Relaxed crystal structures

Rb2GeF6 (P-3m1), relaxed in PBE0:
{"group": "P-3m1", "cell": {"a": 5.902, "c": 4.904}, "sites": [["Rb", "2d", "1/3", "2/3", 0.2987], ["Ge", "1a", 0, 0, 0], ["F", "6i", 0.146, 0.854, 0.7924]]}

Tl2GeF6 (P-3m1), relaxed in PBE0:
{"group": "P-3m1", "cell": {"a": 5.932, "c": 5.043}, "sites": [["Tl", "2d", "1/3", "2/3", 0.2912], ["Ge", "1a", 0, 0, 0], ["F", "6i", 0.1451, 0.8549, 0.7977]]}

Tl2TiF6 (P-3m1), relaxed in PBE0:
{"group": "P-3m1", "cell": {"a": 6.013, "c": 4.942}, "sites": [["Tl", "2d", "1/3", "2/3", 0.3112], ["Ti", "1a", 0, 0, 0], ["F", "6i", 0.1485, 0.8515, 0.7873]]}

Pb2ZnF6 (P-3m1), relaxed in PBE0:
{"group": "P-3m1", "cell": {"a": 5.776, "c": 4.216}, "sites": [["Pb", "2d", "1/3", "2/3", 0.2686], ["Zn", "1a", 0, 0, 0], ["F", "6i", 0.1762, 0.8238, 0.7614]]}

Pb2ZnF6 (I4/mmm), relaxed in PBE0:
{"group": "I4/mmm", "cell": {"a": 3.982, "c": 15.98}, "sites": [["Pb", "4e", 0, 0, 0.344], ["Zn", "2a", 0, 0, 0], ["F", "4c", 0, 0.5, 0], ["F", "4d", 0, 0.5, 0.25], ["F", "4e", 0, 0, 0.1264]]}

Pb2CdF6 (Immm), relaxed in PBE0:
{"group": "Immm", "cell": {"a": 4.124, "b": 12.169, "c": 5.75}, "sites": [["Cd", "2a", 0, 0, 0], ["Pb", "4g", 0, 0.3384, 0], ["F", "4j", 0.5, 0, 0.2354], ["F", "8l", 0, 0.1533, 0.241]]}

Pb2CdF6 (I4/mmm), relaxed in PBE0:
{"group": "I4/mmm", "cell": {"a": 4.047, "c": 17.561}, "sites": [["Cd", "2a", 0, 0, 0], ["Pb", "4e", 0, 0, 0.3382], ["F", "8g", 0, 0.5, 0.0748], ["F", "4d", 0, 0.5, 0.25]]}

Pb2MgF6 (I4/mmm), relaxed in PBE0:
{"group": "I4/mmm", "cell": {"a": 3.914, "c": 16.103}, "sites": [["Pb", "4e", 0, 0, 0.3453], ["Mg", "2a", 0, 0, 0], ["F", "4c", 0, 0.5, 0], ["F", "4d", 0, 0.5, 0.25], ["F", "4e", 0, 0, 0.1227]]}

Pb2CdF6 (P-62m), relaxed in PBE0:
{"group": "P-62m", "cell": {"a": 6.449, "c": 3.56}, "sites": [["Cd", "1a", 0, 0, 0], ["Pb", "2d", "1/3", "2/3", 0.5], ["F", "3f", 0.5957, 0, 0], ["F", "3g", 0.2402, 0, 0.5]]}

Hg2GeF6 (C2/m), relaxed in PBE0:
{"group": "I2/m", "cell": {"a": 8.969, "b": 5.623, "c": 6.35, "beta": 87.77}, "sites": [["Ge", "2a", 0, 0, 0], ["Hg", "4i", 0.3663, 0, -0.0594], ["F", "4i", 0.0781, 0, 0.2499], ["F", "8j", 0.8615, 0.222, 0.0865]]}

Pb2CdF6 (P-3m1), relaxed in PBE0:
{"group": "P-3m1", "cell": {"a": 4.11, "c": 9.917}, "sites": [["Cd", "1a", 0, 0, 0], ["Pb", "2d", "1/3", "2/3", 0.3197], ["F", "2c", 0, 0, 0.2256], ["F", "2d", "1/3", "2/3", 0.0693], ["F", "2d", "1/3", "2/3", 0.5919]]}

PbCd2F6 (Immm), relaxed in PBE0:
{"group": "Immm", "cell": {"a": 3.974, "b": 11.712, "c": 5.627}, "sites": [["Pb", "2a", 0, 0, 0], ["Cd", "4g", 0, 0.3304, 0], ["F", "4j", 0.5, 0, 0.2714], ["F", "8l", 0, 0.1745, 0.2608]]}
